Relaxed structures from a DFT study of an O vacancy near the interface of HfO2/SiO2 on Si(001)

They can include metastable forms and reference structures, such as a clean host or a free molecule. Learned potentials proposed many of the starting structures, and made any amorphous part.

A periodic cell (H4Hf33O129Si122, charge +2), relaxed in HSE06:
288
Lattice="10.8885 0 0 0 10.8885 0 1.0762 -0.3654 37.9438" pbc="T T T"
O 2.852 2.723 0.111
O 8.326 8.106 0.174
Si 4.033 3.84 0.286
Si 9.462 9.264 0.282
Si 1.605 1.718 0.427
Si 2.014 7.068 0.413
Si 4.107 9.395 0.423
Si 7.207 6.974 0.503
Si 7.511 1.792 0.608
Si 9.174 3.569 0.621
Si 2.837 0.055 1.626
Si 0.243 8.157 1.561
Si 8.489 0.013 1.732
Si 5.669 2.783 1.663
Si 3.04 5.461 1.72
Si 5.638 8.2 1.739
Si 0.11 2.765 1.845
Si 8.313 5.389 1.799
Si 4.27 1.386 2.985
Si 9.784 6.8 3.001
Si 1.532 9.544 3.006
Si 1.562 4.164 3.063
Si 4.351 6.808 3.125
Si 7.032 9.574 3.051
Si 9.793 1.301 3.192
Si 6.925 4.114 3.156
Si 5.631 0.037 4.38
Si 8.352 2.717 4.427
Si 2.927 2.751 4.372
Si 0.217 5.498 4.433
Si 2.917 8.197 4.377
Si 8.404 8.174 4.367
Si 0.262 -0.038 4.496
Si 5.65 5.478 4.533
Si 1.608 1.39 5.784
Si 6.981 1.379 5.769
Si 4.249 4.097 5.792
Si 9.732 4.105 5.762
Si 1.568 6.86 5.769
Si 7.059 6.851 5.8
Si 9.733 9.512 5.786
Si 4.284 9.556 5.754
Si 2.953 0.035 7.147
Si 8.361 0.017 7.096
Si 0.213 2.748 7.118
Si 5.635 2.747 7.122
Si 2.91 5.491 7.118
Si 0.205 8.177 7.147
Si 5.662 8.209 7.124
Si 8.395 5.466 7.15
Si 4.312 1.401 8.509
Si 9.713 1.383 8.456
Si 1.559 4.139 8.472
Si 6.994 4.104 8.477
Si 4.29 6.832 8.472
Si 9.743 6.83 8.52
Si 1.567 9.55 8.48
Si 7.025 9.572 8.484
Si 5.693 0.049 9.848
Si 11.054 0.004 9.805
Si 8.344 2.731 9.824
Si 2.949 2.81 9.815
Si 5.643 5.47 9.834
Si 2.948 8.206 9.833
Si 11.101 5.47 9.862
Si 8.366 8.208 9.853
Si 1.553 1.408 11.05
Si 4.309 4.136 11.245
Si 9.68 4.113 11.159
Si 1.583 6.852 11.195
Si 6.979 6.851 11.186
Si 4.347 9.563 11.171
Si 9.703 9.569 11.243
Si 7.026 1.387 11.26
Si 2.964 0.117 12.371
Si 11.046 2.686 12.403
Si 8.339 5.503 12.522
Si 5.673 2.761 12.619
Si 2.961 5.549 12.58
Si 5.672 8.211 12.601
Si 11.108 8.209 12.551
Si 8.329 -0.003 12.67
Si 1.513 4.077 13.672
Si 1.663 9.646 13.721
Si 4.278 1.347 13.893
Si 9.771 1.37 13.913
Si 9.72 6.851 13.891
Si 7.012 4.17 13.964
Si 4.247 6.954 14.025
Si 6.993 9.518 14.112
Si 2.619 2.554 15.011
Si 10.917 5.217 15.029
Si 0.559 0.239 15.126
Si 8.706 3.033 15.149
Si 3.283 8.82 15.186
Si 5.094 10.439 15.2
Si 5.866 5.804 15.26
Si 8.225 7.889 15.407
O 1.572 1.437 15.593
O 9.827 4.129 15.674
O 7.058 6.805 15.75
H 0.807 5.851 16.118
O 3.061 3.393 16.346
O 8.089 2.305 16.49
O 11.194 10.305 16.538
H 5.369 -0.027 16.605
O 5.162 5.394 16.681
O 2.509 8.724 16.678
O 8.9 8.161 16.907
Si 1.278 9.413 17.483
Si 2.573 3.468 17.87
Si 7.834 2.766 18.001
O 1.048 4.049 18.007
O 9.988 5.974 17.978
O 6.447 3.59 18.076
Si 5.289 4.715 18.111
Si 9.781 7.575 18.128
O 11.229 8.289 18.186
O 2.637 1.986 18.503
O 9.207 3.508 18.506
O 3.786 4.295 18.6
Si 10.482 4.545 18.564
O 1.909 10.322 18.687
O 7.49 1.488 18.926
O 5.872 5.705 19.281
Si 1.999 0.859 19.423
O 9.028 7.845 19.591
O 11.378 1.385 19.8
O 6.624 10.087 20.023
Si 7.491 0.574 20.228
O 10.736 4.776 20.15
O 9.082 0.268 20.495
O 2.849 0.734 20.805
Si 6.346 5.282 20.762
Si 10.328 1.149 20.963
O 7.77 4.605 21.058
Si 9.224 8.053 21.174
Hf 5.971 8.801 21.326
O 5.187 4.324 21.411
O 6.357 6.725 21.54
O 7.013 1.274 21.605
O 10.468 8.936 21.573
Hf 9.697 4.547 21.717
O 3.052 5.905 21.829
O 9.945 2.478 21.876
O 9.298 6.616 21.997
O 7.884 8.619 22.028
O 4.048 8.297 22.071
O 11.071 0.449 22.241
O 2.808 3.285 22.201
Si 3.832 4.525 22.204
O 5.424 10.273 22.592
Hf 3.092 1.167 22.679
Si 2.942 7.274 22.668
O 1.438 7.715 22.987
O 11.236 4.726 23.121
Hf 0.654 9.56 23.087
O 2.565 10.134 23.241
Hf 7.642 6.67 23.318
Hf 6.552 0.885 23.481
O 4.838 1.961 23.542
O 1.562 1.927 23.766
O 6.49 5.066 23.828
Hf 10.413 1.699 23.9
O 3.869 4.694 23.867
O 8.807 4.718 23.883
O 8.395 1.937 24.026
Hf 1.891 3.926 24.147
O 6.019 7.672 24.098
Hf 4.503 9.282 24.195
O 3.522 7.276 24.26
O 10.643 -0.224 24.622
O 9.012 7.256 24.806
Hf 10.308 5.566 24.928
O 6.297 10.171 24.878
Hf 7.421 3.567 25.027
Hf 5.145 5.96 25.032
O 3.777 0.294 25.112
O 10.957 3.354 25.306
O 1.402 5.814 25.274
O 6.514 1.689 25.497
Hf 4.498 2.21 25.699
O 2.675 3.095 25.889
O 5.566 4.007 25.927
Hf 2.408 7.292 26.202
O 3.875 8.821 26.178
O 6.805 6.23 26.34
O 8.738 9.687 26.443
O 3.861 5.966 26.603
O 1.264 9.022 26.669
Hf 6.982 10.564 26.715
O 1.491 0.772 26.795
O 9.813 5.842 26.781
Hf 8.406 7.507 26.842
Hf 10.615 10.46 26.767
O 9.954 1.47 26.947
O 7.996 3.716 26.889
Hf 3.092 10.513 26.978
Hf 0.97 2.713 27.233
O 4.593 1.031 27.386
O 6.657 8.787 27.56
Hf 6.563 4.9 27.948
O 7.259 1.088 28.136
O 10.004 7.835 28.091
O 2.119 6.94 28.18
O 10.393 3.84 28.277
Hf 8.877 2.432 28.376
O 2.257 3.775 28.371
O 4.939 3.709 28.518
Hf 3.489 5.404 28.632
O 8.029 6.163 28.616
O 10.65 10.292 28.79
Hf 9.943 5.76 28.919
O 5.298 6.388 28.883
O 2.687 9.742 28.882
Hf 0.83 8.444 29.011
Hf 5.594 1.853 29.203
O 0.949 1.808 29.316
O 7.34 3.428 29.394
Hf 5.826 8.339 29.401
O 5.387 10.458 29.558
O 3.748 1.486 29.922
O 11.148 6.848 30.136
O 9.28 1.804 30.238
Hf 2.345 2.913 30.267
O 7.423 8.247 30.389
O 2.943 5.025 30.45
Hf 3.618 10.338 30.531
Hf 10.893 0.428 30.584
O 9.556 4.619 30.794
O 4.44 8.476 30.868
O 11.708 9.305 30.875
O 5.856 2.457 31.23
Hf 7.93 3.192 31.439
O 1.928 0.808 31.578
O 1.051 3.634 31.691
Si 10.587 4.451 32.031
Si 7.745 8.352 31.973
O 3.494 3.303 32.109
O 7.061 4.864 32.084
O 9.195 7.748 32.181
Hf 11.184 7.813 32.213
O 9.892 0.074 32.269
O 2.421 7.153 32.264
O 7.508 9.884 32.389
Si 4.835 2.519 32.52
Hf 2.542 5.128 32.548
O 7.812 1.638 32.611
O 11.26 5.761 32.666
O 6.513 7.526 32.73
O 3.158 9.778 32.651
O 4.256 1.014 32.799
Si 8.437 0.203 32.967
Si 2.726 0.419 32.984
O 4.734 5.903 32.965
Hf 4.068 7.91 32.985
O 9.745 3.545 33.098
Si 6.387 5.884 33.113
O 5.45 3.218 33.843
O 11.169 8.712 33.943
O 1.917 0.745 34.294
O 2.463 5.192 34.476
O 7.209 5.802 34.504
O 8.306 0.053 34.579
Si 9.982 3.401 34.783
O 3.428 7.604 34.81
O 11.512 2.839 35.066
O 9.264 7.437 35.23
O 3.492 2.471 35.289
O 8.771 2.487 35.27
O 9.643 4.888 35.288
Si 5.116 2.731 35.396
Si 10.742 8.133 35.396
O 6.203 1.507 35.522
Si 1.959 1.905 35.455
Si 8.493 6.036 35.499
Si 2.452 6.458 35.489
Si 7.817 1.209 35.607
O 11.832 6.984 35.703
O 5.439 3.76 36.605
O 10.804 9.214 36.615
O 1.878 1.219 36.904
O 2.866 5.911 36.941
O 7.862 5.988 36.98
O 8.16 0.769 37.097
H 5.821 9.598 37.147
H 10.701 3.598 37.212
O 4.093 7.903 37.887

A periodic cell (H4Hf33O129Si122, charge +2), relaxed in HSE06:
288
Lattice="10.8885 0 0 0 10.8885 0 1.0762 -0.3654 37.9438" pbc="T T T"
O 2.858 2.71 0.13
O 8.329 8.096 0.196
Si 4.033 3.832 0.303
Si 9.462 9.257 0.291
Si 1.602 1.712 0.427
Si 2.009 7.054 0.405
Si 4.107 9.382 0.441
Si 7.204 6.969 0.513
Si 7.506 1.783 0.603
Si 9.17 3.556 0.633
Si 2.827 0.04 1.634
Si 0.242 8.139 1.567
Si 8.479 0.001 1.735
Si 5.667 2.764 1.675
Si 3.028 5.447 1.727
Si 8.303 5.374 1.808
Si 5.633 8.184 1.758
Si 0.104 2.745 1.856
Si 4.267 1.364 2.994
Si 9.781 6.779 3.007
Si 1.528 9.521 3.018
Si 1.558 4.142 3.074
Si 4.343 6.786 3.137
Si 7.031 9.557 3.064
Si 9.787 1.279 3.201
Si 6.923 4.092 3.17
Si 5.625 0.012 4.394
Si 2.923 2.726 4.383
Si 8.348 2.691 4.442
Si 0.21 5.472 4.443
Si 8.401 8.149 4.377
Si 2.911 8.172 4.393
Si 5.641 5.451 4.546
Si 0.253 10.823 4.508
Si 6.978 1.349 5.784
Si 1.604 1.36 5.796
Si 4.245 4.064 5.808
Si 9.73 4.075 5.777
Si 1.563 6.827 5.785
Si 7.056 6.821 5.811
Si 4.282 9.527 5.77
Si 9.728 9.48 5.802
Si 8.353 -0.021 7.114
Si 0.209 2.714 7.134
Si 5.632 2.712 7.139
Si 2.901 5.452 7.136
Si 5.658 8.175 7.14
Si 2.948 0.003 7.162
Si 8.39 5.433 7.164
Si 11.087 8.139 7.164
Si 9.713 1.341 8.468
Si 4.31 1.365 8.528
Si 1.554 4.097 8.498
Si 6.995 4.065 8.493
Si 4.287 6.791 8.483
Si 9.737 6.79 8.541
Si 1.565 9.511 8.493
Si 7.019 9.532 8.509
Si 11.05 -0.041 9.82
Si 8.344 2.684 9.837
Si 2.947 2.765 9.842
Si 5.639 5.429 9.848
Si 2.943 8.159 9.844
Si 5.682 0.007 9.875
Si 11.092 5.427 9.889
Si 8.361 8.163 9.879
Si 1.555 1.349 11.072
Si 9.677 4.054 11.185
Si 1.582 6.811 11.216
Si 6.969 6.802 11.21
Si 4.332 9.511 11.194
Si 7.029 1.342 11.278
Si 4.31 4.096 11.266
Si 9.708 9.522 11.264
Si 2.939 0.043 12.412
Si 11.057 2.627 12.426
Si 8.32 5.435 12.539
Si 5.674 2.713 12.634
Si 2.962 5.512 12.602
Si 5.658 8.165 12.626
Si 11.11 8.163 12.581
Si 8.333 -0.054 12.689
Si 1.531 4.021 13.688
Si 1.647 9.584 13.809
Si 4.286 1.279 13.891
Si 9.784 1.306 13.935
Si 9.716 6.78 13.882
Si 6.996 4.114 14.004
Si 4.231 6.921 14.065
Si 6.995 9.464 14.126
Si 2.646 2.49 15.012
Si 10.926 5.16 15.028
Si 8.717 2.971 15.149
Si 0.559 0.198 15.211
Si 5.113 10.402 15.23
Si 5.838 5.758 15.294
Si 3.295 8.798 15.272
Si 8.223 7.812 15.389
O 1.582 1.402 15.622
O 9.841 4.068 15.665
O 7.05 6.746 15.765
H 0.831 5.797 16.106
O 3.148 3.272 16.362
O 8.144 2.212 16.488
H 5.395 -0.039 16.626
O 5.099 5.409 16.718
O 11.248 10.341 16.696
O 2.558 8.777 16.814
O 8.939 8.068 16.868
Si 1.255 9.338 17.589
Si 2.65 3.342 17.878
O 6.553 3.653 17.949
O 10.05 5.85 17.914
Si 7.881 2.741 17.977
O 1.123 3.908 18.003
Si 5.323 4.678 18.117
Si 9.769 7.432 18.096
O 11.218 8.167 18.192
O 2.72 1.824 18.515
O 9.285 3.409 18.491
Si 10.555 4.443 18.549
O 3.862 4.136 18.628
O 7.415 1.533 18.927
O 1.76 10.139 19.019
O 5.869 5.639 19.315
Si 1.965 0.839 19.482
O 8.955 7.644 19.522
O 11.375 1.421 19.786
O 6.677 10.096 19.942
O 10.827 4.727 20.117
Si 7.498 0.594 20.208
O 9.092 0.303 20.407
Si 6.442 5.233 20.768
O 2.668 0.519 20.934
Si 10.329 1.126 20.972
O 7.892 4.585 20.973
Si 9.308 7.994 21.069
O 10.564 8.943 21.069
Hf 6.127 8.791 21.265
O 5.381 4.189 21.466
O 6.492 6.69 21.512
Hf 1.455 9.61 21.487
O 7.038 1.256 21.603
O 3.317 5.767 21.648
O 4.199 8.26 21.637
Hf 9.779 4.54 21.695
O 9.97 2.457 21.843
O 9.441 6.624 21.987
O 8.042 8.608 21.975
O 1.685 7.746 22.05
O 11.096 0.318 22.181
O 2.926 3.188 22.203
Si 3.985 4.401 22.195
Si 3.156 7.217 22.307
O 5.566 10.223 22.566
Hf 3.116 1.145 22.931
O 11.286 4.697 23.093
O 2.732 10.012 23.081
Hf 7.739 6.708 23.295
Hf 6.612 0.9 23.503
O 4.916 1.993 23.578
O 1.546 1.964 23.792
O 3.909 4.696 23.837
O 8.842 4.769 23.834
O 6.534 5.133 23.811
Hf 10.411 1.688 23.865
O 8.371 2.038 23.97
O 3.493 7.332 23.958
O 6.025 7.717 23.997
Hf 1.93 3.97 24.142
Hf 4.516 9.273 24.085
O 10.418 0.036 24.768
O 8.976 7.261 24.843
O 6.186 10.248 24.93
O 3.625 0.442 24.979
Hf 7.435 3.62 24.995
Hf 10.314 5.555 24.964
Hf 5.154 6.028 24.964
O 1.398 5.938 25.123
O 10.974 3.459 25.35
O 6.557 1.742 25.533
Hf 4.544 2.269 25.744
O 2.71 3.145 25.877
O 5.575 4.081 25.886
O 3.799 8.87 26.004
Hf 2.352 7.378 26.125
O 6.752 6.317 26.325
O 3.816 6.062 26.497
O 8.645 9.74 26.522
O 1.233 9.102 26.686
Hf 10.544 10.539 26.708
Hf 6.872 -0.255 26.777
O 1.472 0.844 26.806
O 9.868 5.924 26.804
Hf 8.375 7.578 26.847
O 8.006 3.805 26.861
Hf 3.019 10.543 26.887
O 9.966 1.56 27.071
Hf 0.93 2.765 27.243
O 4.643 0.933 27.309
O 6.548 8.828 27.568
Hf 6.538 4.953 27.906
O 2.067 6.981 28.088
O 9.963 7.913 28.112
O 7.246 1.166 28.173
O 2.244 3.829 28.348
O 10.382 3.93 28.314
Hf 8.857 2.537 28.402
O 4.923 3.697 28.418
Hf 3.441 5.468 28.556
O 8.005 6.22 28.579
O 5.256 6.413 28.843
O 2.723 9.778 28.799
O 10.641 10.357 28.813
Hf 9.929 5.853 28.93
Hf 11.704 8.54 28.973
Hf 5.592 1.9 29.229
O 0.943 1.887 29.335
O 7.304 3.523 29.406
Hf 5.785 8.369 29.408
O 5.38 10.512 29.605
O 3.727 1.537 29.88
O 11.158 6.943 30.128
O 9.273 1.902 30.261
Hf 2.35 2.987 30.252
O 2.955 5.107 30.397
O 7.391 8.266 30.384
Hf 3.572 10.38 30.496
Hf 10.889 0.499 30.564
O 9.543 4.708 30.813
O 4.387 8.514 30.853
O 0.912 9.388 30.855
O 5.854 2.515 31.236
Hf 7.932 3.264 31.441
O 1.939 0.887 31.576
O 1.062 3.735 31.674
Si 10.59 4.535 32.034
Si 7.738 8.421 31.957
O 3.51 3.391 32.08
O 7.057 4.932 32.092
O 9.884 0.108 32.246
O 9.204 7.849 32.156
Hf 11.196 7.902 32.188
O 2.42 7.232 32.266
O 7.487 9.957 32.348
Si 4.834 2.599 32.527
Hf 2.548 5.212 32.513
O 7.822 1.709 32.616
O 3.179 9.856 32.65
O 11.258 5.852 32.659
O 6.52 7.599 32.746
O 4.254 1.107 32.832
Si 8.431 0.258 32.944
Si 2.734 0.494 32.978
O 4.734 5.98 32.953
Hf 4.066 7.986 32.989
O 9.771 3.608 33.103
Si 6.385 5.955 33.116
O 5.441 3.297 33.856
O 11.172 8.755 33.949
O 1.915 0.797 34.289
O 2.467 5.235 34.444
O 7.2 5.856 34.512
O 8.302 0.089 34.556
Si 9.992 3.444 34.784
O 3.426 7.647 34.813
O 11.52 2.887 35.085
O 9.262 7.47 35.237
O 3.494 2.514 35.309
O 8.788 2.515 35.267
O 9.637 4.923 35.303
Si 5.119 2.774 35.398
Si 10.745 8.16 35.392
O 6.211 1.553 35.505
Si 1.962 1.944 35.46
Si 8.487 6.072 35.504
Si 2.454 6.488 35.473
Si 7.824 1.243 35.59
O 11.833 7.01 35.7
O 5.441 3.775 36.633
O 10.802 9.223 36.632
O 1.88 1.238 36.903
O 2.865 5.919 36.922
O 7.854 6.008 36.985
O 8.158 0.788 37.081
H 10.702 3.592 37.228
H 5.828 9.588 37.17
O 4.097 7.889 37.902

A periodic cell (H4Hf33O129Si122, charge +1, net moment 1 μB), relaxed in HSE06:
288
Lattice="10.8885 0 0 0 10.8885 0 1.0762 -0.3654 37.9438" pbc="T T T"
O 2.859 2.722 0.134
O 8.328 8.109 0.196
Si 4.036 3.844 0.291
Si 9.467 9.265 0.276
Si 1.602 1.725 0.42
Si 2.013 7.059 0.392
Si 4.109 9.392 0.428
Si 7.21 6.973 0.502
Si 7.515 1.797 0.589
Si 9.179 3.571 0.621
Si 2.833 0.053 1.623
Si 0.247 8.149 1.553
Si 8.488 0.014 1.722
Si 5.674 2.779 1.661
Si 3.035 5.46 1.719
Si 5.639 8.194 1.744
Si 8.312 5.386 1.802
Si 0.109 2.76 1.851
Si 4.273 1.379 2.982
Si 9.789 6.794 3
Si 1.533 9.534 3.003
Si 7.037 9.57 3.05
Si 1.564 4.158 3.067
Si 4.349 6.801 3.127
Si 9.79 1.293 3.192
Si 6.928 4.106 3.159
Si 5.632 0.027 4.381
Si 2.93 2.742 4.375
Si 8.353 2.707 4.432
Si 0.218 5.489 4.436
Si 2.918 8.189 4.38
Si 8.407 8.166 4.368
Si 5.649 5.468 4.535
Si 0.261 10.838 4.495
Si 1.609 1.376 5.785
Si 6.984 1.366 5.774
Si 4.252 4.084 5.798
Si 9.735 4.092 5.767
Si 1.571 6.848 5.775
Si 7.061 6.839 5.801
Si 4.287 9.544 5.758
Si 9.736 9.5 5.791
Si 8.363 0.001 7.104
Si 0.215 2.732 7.123
Si 5.638 2.732 7.129
Si 2.911 5.476 7.126
Si 5.664 8.194 7.129
Si 2.954 0.021 7.152
Si 8.396 5.452 7.155
Si 0.208 8.162 7.154
Si 4.315 1.384 8.515
Si 9.717 1.365 8.464
Si 1.562 4.12 8.48
Si 6.999 4.086 8.486
Si 4.294 6.814 8.48
Si 9.746 6.812 8.527
Si 1.571 9.533 8.488
Si 7.028 9.553 8.493
Si 11.057 -0.016 9.815
Si 8.348 2.711 9.837
Si 2.953 2.79 9.824
Si 5.647 5.45 9.845
Si 2.951 8.186 9.844
Si 5.695 0.03 9.856
Si 11.101 5.448 9.872
Si 8.368 8.184 9.863
Si 1.559 1.386 11.059
Si 9.684 4.09 11.178
Si 1.585 6.828 11.204
Si 6.985 6.824 11.201
Si 4.352 9.542 11.183
Si 7.027 1.365 11.272
Si 4.314 4.113 11.257
Si 9.707 9.544 11.252
Si 2.966 0.093 12.385
Si 11.057 2.661 12.417
Si 8.339 5.472 12.546
Si 5.675 2.737 12.637
Si 2.965 5.524 12.591
Si 5.678 8.188 12.612
Si 11.109 8.181 12.562
Si 8.33 -0.031 12.679
Si 1.526 4.049 13.691
Si 1.667 9.615 13.731
Si 4.279 1.321 13.911
Si 9.779 1.335 13.917
Si 9.726 6.822 13.908
Si 7.012 4.136 13.996
Si 4.253 6.929 14.033
Si 7 9.488 14.129
Si 2.621 2.523 15.042
Si 10.926 5.187 15.045
Si 0.559 0.198 15.143
Si 8.716 2.987 15.166
Si 3.285 8.789 15.199
Si 5.097 10.409 15.212
Si 5.858 5.777 15.286
Si 8.234 7.856 15.433
O 1.567 1.401 15.592
O 9.834 4.094 15.665
O 7.059 6.777 15.757
H 0.819 5.813 16.134
O 3.047 3.335 16.39
O 8.137 2.235 16.503
H 5.373 -0.054 16.615
O 11.205 10.268 16.552
O 5.13 5.396 16.697
O 2.509 8.687 16.681
O 8.91 8.12 16.924
Si 1.29 9.382 17.51
Si 2.573 3.41 17.926
Si 7.842 2.735 18.002
O 6.455 3.563 17.969
O 10.015 5.939 17.977
O 1.051 4.004 18.055
Si 5.294 4.673 18.113
Si 9.791 7.534 18.155
O 11.235 8.259 18.198
O 9.205 3.491 18.504
O 2.644 1.937 18.57
O 3.802 4.243 18.617
Si 10.485 4.517 18.607
O 1.944 10.281 18.697
O 7.457 1.497 18.953
O 5.902 5.626 19.286
Si 2.029 0.792 19.498
O 9.03 7.787 19.604
O 11.409 1.295 19.873
O 6.61 10.091 20.012
Si 7.493 0.561 20.247
O 10.71 4.764 20.186
O 9.084 0.256 20.468
Si 6.348 5.244 20.789
O 2.88 0.638 20.867
Si 10.339 1.076 21.028
O 7.786 4.596 21.093
Si 9.216 8.028 21.191
Hf 5.951 8.815 21.331
O 5.232 4.238 21.432
O 6.336 6.709 21.515
O 7.04 1.243 21.634
O 10.43 8.939 21.574
Hf 9.697 4.501 21.774
O 3.164 5.829 21.757
O 9.989 2.449 21.886
O 4.057 8.276 21.968
O 7.86 8.596 22.007
O 9.319 6.611 22.05
O 2.838 3.208 22.208
Si 3.864 4.441 22.219
O 10.993 0.339 22.323
Si 2.966 7.222 22.538
O 1.44 7.618 22.643
O 5.371 10.303 22.594
Hf 3.136 1.08 22.759
O 11.239 4.766 23.141
Hf 11.528 9.398 23.145
Hf 7.592 6.68 23.304
O 2.544 10.018 23.295
Hf 6.569 0.887 23.522
O 4.881 1.979 23.578
O 1.575 1.849 23.72
O 6.477 5.055 23.817
O 3.853 4.651 23.875
Hf 10.427 1.615 23.953
O 8.405 2.015 24.01
O 8.844 4.892 23.951
O 5.93 7.67 24.044
Hf 1.849 3.865 24.163
O 3.439 7.257 24.171
Hf 4.455 9.251 24.169
Hf 10.392 6.014 24.71
O 10.639 10.63 24.706
O 8.827 7.478 24.752
O 6.251 10.185 24.89
Hf 7.494 3.636 25.021
Hf 5.09 5.957 25.003
O 3.736 0.338 25.073
O 11.021 3.135 25.277
O 1.415 5.677 25.323
O 6.568 1.709 25.525
Hf 4.54 2.226 25.704
O 2.71 3.057 25.891
O 5.599 4.036 25.935
Hf 2.298 7.311 26.139
O 3.798 8.815 26.109
O 6.758 6.283 26.311
O 8.647 9.776 26.505
O 3.819 6.016 26.565
O 9.835 5.997 26.588
Hf 6.865 -0.242 26.753
O 1.47 0.776 26.833
Hf 8.348 7.594 26.786
O 1.292 9.089 26.81
Hf 10.559 10.446 26.799
O 8.009 3.767 26.906
Hf 3.055 10.507 26.943
O 9.943 1.468 27.02
Hf 0.959 2.717 27.186
O 4.684 0.947 27.35
O 6.566 8.827 27.561
Hf 6.549 4.932 27.904
O 10.003 7.92 28.026
O 2.035 6.917 28.134
O 7.272 1.149 28.172
O 10.404 3.916 28.203
O 2.259 3.787 28.344
Hf 8.888 2.497 28.385
O 4.932 3.711 28.477
O 8.056 6.193 28.534
Hf 3.454 5.433 28.57
Hf 9.975 5.845 28.778
O 10.639 10.325 28.849
O 5.278 6.403 28.866
O 2.746 9.752 28.883
Hf 0.844 8.504 28.996
Hf 5.608 1.893 29.209
O 0.929 1.859 29.341
O 7.321 3.478 29.403
Hf 5.806 8.351 29.399
O 5.418 10.495 29.619
O 3.745 1.517 29.895
O 11.095 6.92 30.109
Hf 2.351 2.953 30.235
O 9.282 1.868 30.259
O 2.933 5.076 30.415
O 7.41 8.23 30.382
Hf 3.633 10.375 30.531
Hf 10.898 0.477 30.591
O 9.558 4.659 30.749
O 4.434 8.496 30.882
O 11.763 9.352 30.885
O 5.856 2.506 31.237
Hf 7.937 3.244 31.417
O 1.945 0.85 31.589
O 1.06 3.682 31.672
Si 10.586 4.499 31.979
Si 7.733 8.398 31.957
O 3.5 3.358 32.092
O 7.078 4.919 32.09
O 9.189 7.823 32.199
Hf 11.176 7.859 32.176
O 9.886 0.103 32.275
O 2.415 7.198 32.256
O 7.486 9.939 32.34
Si 4.836 2.579 32.518
Hf 2.528 5.173 32.502
O 7.814 1.694 32.613
O 11.254 5.807 32.628
O 3.193 9.827 32.674
O 4.263 1.081 32.832
O 6.516 7.579 32.75
Si 8.421 0.245 32.94
Si 2.742 0.464 32.987
O 4.741 5.946 32.958
Hf 4.067 7.947 32.972
O 9.762 3.594 33.074
Si 6.39 5.933 33.109
O 5.442 3.279 33.851
O 11.186 8.721 33.943
O 1.926 0.777 34.301
O 2.453 5.216 34.445
O 7.2 5.839 34.513
O 8.277 0.074 34.556
Si 9.988 3.433 34.747
O 3.426 7.627 34.812
O 11.513 2.872 35.067
O 8.788 2.506 35.249
O 9.268 7.457 35.245
O 3.491 2.512 35.314
O 9.639 4.908 35.285
Si 1.959 1.94 35.45
Si 5.115 2.772 35.39
Si 10.754 8.143 35.385
O 6.206 1.552 35.521
Si 8.493 6.057 35.492
Si 2.455 6.472 35.465
Si 7.819 1.24 35.579
O 11.836 6.996 35.723
O 5.437 3.782 36.622
O 10.806 9.22 36.619
O 1.873 1.25 36.905
O 2.876 5.911 36.92
O 7.87 5.995 36.981
O 8.165 0.795 37.074
H 10.717 3.611 37.221
H 5.829 9.597 37.158
O 4.098 7.899 37.896
